Relaxed point defects in TiSi (Pnma)

Each is one defect in a periodic cell, named by the atoms that it adds and removes. Nearby atoms may have rearranged, and its site needn't be the most stable one. Unless it was free, the lattice is the bulk crystal's, which may come from another functional.

One interstitial He atom (HeSi8Ti8), relaxed in r2SCAN with the lattice free:
17
Lattice="-0.007 0 -10.0091 -0.0105 -3.6675 -15.0137 -6.6312 0 -15.0182" pbc="T T T"
Si -6.268 -2.751 -31.766
Ti -5.422 -2.751 -29.326
Si -6.318 -2.751 -26.703
Si -3.029 -2.751 -25.63
Ti -5.305 -2.751 -24.287
Ti -2.1 -2.751 -23.109
Ti -4.46 -0.876 -21.828
Si -3.122 -2.751 -20.78
He -1.175 -2.751 -19.466
Si -3.539 -0.948 -19.229
Ti -2.132 -2.751 -17.999
Ti -4.456 -0.958 -16.823
Ti -1.156 -1.018 -15.641
Si -3.535 -0.886 -14.224
Si -0.22 -0.946 -13.151
Ti -1.152 -0.816 -10.636
Si -0.216 -0.888 -8.147

One interstitial Li atom (LiSi32Ti32), relaxed in r2SCAN with the lattice free:
65
Lattice="-0.0314 0 -9.9858 -6.516 -7.3055 4.9722 -6.5159 7.3056 4.9722" pbc="T T T"
Ti -2.155 0.904 -8.16
Si -3.001 -2.734 -5.737
Si -3.006 0.922 -5.745
Ti -1.183 -0.909 -5.635
Ti -5.418 -2.736 -4.377
Ti -5.407 0.93 -4.376
Ti -5.407 4.549 -4.376
Si -3.604 -0.88 -4.31
Si -3.565 2.74 -4.291
Si -6.866 -4.566 -3.258
Si -6.839 -0.899 -3.256
Si -6.839 6.379 -3.256
Ti -8.671 -2.73 -3.187
Ti -8.652 0.924 -3.186
Ti -2.115 0.924 -3.167
Si -6.804 2.74 -3.166
Ti -8.652 4.555 -3.186
Ti -4.429 -0.909 -1.88
Ti -4.421 2.74 -1.869
Si -6.3 -6.419 -1.816
Ti -4.612 -4.566 -1.831
Si -6.3 -2.713 -1.816
Si -6.252 0.903 -1.782
Si -6.252 4.577 -1.782
Si -9.522 -2.748 -0.773
Si -2.951 -2.744 -0.779
Si -9.517 0.909 -0.765
Ti -7.688 -4.566 -0.68
Ti -7.699 -0.917 -0.663
Ti -1.135 -0.896 -0.669
Si -2.981 0.911 -0.75
Ti -7.689 2.74 -0.65
Ti -5.355 -2.761 0.586
Ti -11.934 0.91 0.595
Ti -5.365 0.904 0.614
Ti -5.365 4.576 0.614
Si -10.12 -0.945 0.662
Si -3.537 -0.923 0.686
Si -10.108 2.74 0.693
Si -3.548 2.74 0.697
Si -6.797 -4.566 1.732
Si -6.751 -0.964 1.734
Ti -8.583 0.721 1.735
Si -6.768 2.74 1.75
Ti -8.582 4.759 1.735
Si -6.751 6.444 1.734
Ti -8.631 -2.749 1.805
Li -8.914 2.74 2.688
Ti -4.39 -4.566 3.115
Ti -10.944 -0.916 3.092
Ti -4.389 -0.922 3.105
Ti -4.408 2.74 3.114
Si -6.214 -6.374 3.187
Si -6.214 -2.757 3.187
Si -6.215 0.889 3.179
Si -6.215 4.591 3.179
Si -9.497 -2.737 4.223
Si -9.467 0.918 4.193
Ti -7.669 -4.566 4.304
Ti -7.651 -0.93 4.303
Ti -7.503 2.74 4.459
Ti -11.871 0.935 5.558
Si -10.053 -0.902 5.658
Si -10.04 2.74 5.666
Ti -10.905 -0.903 8.077
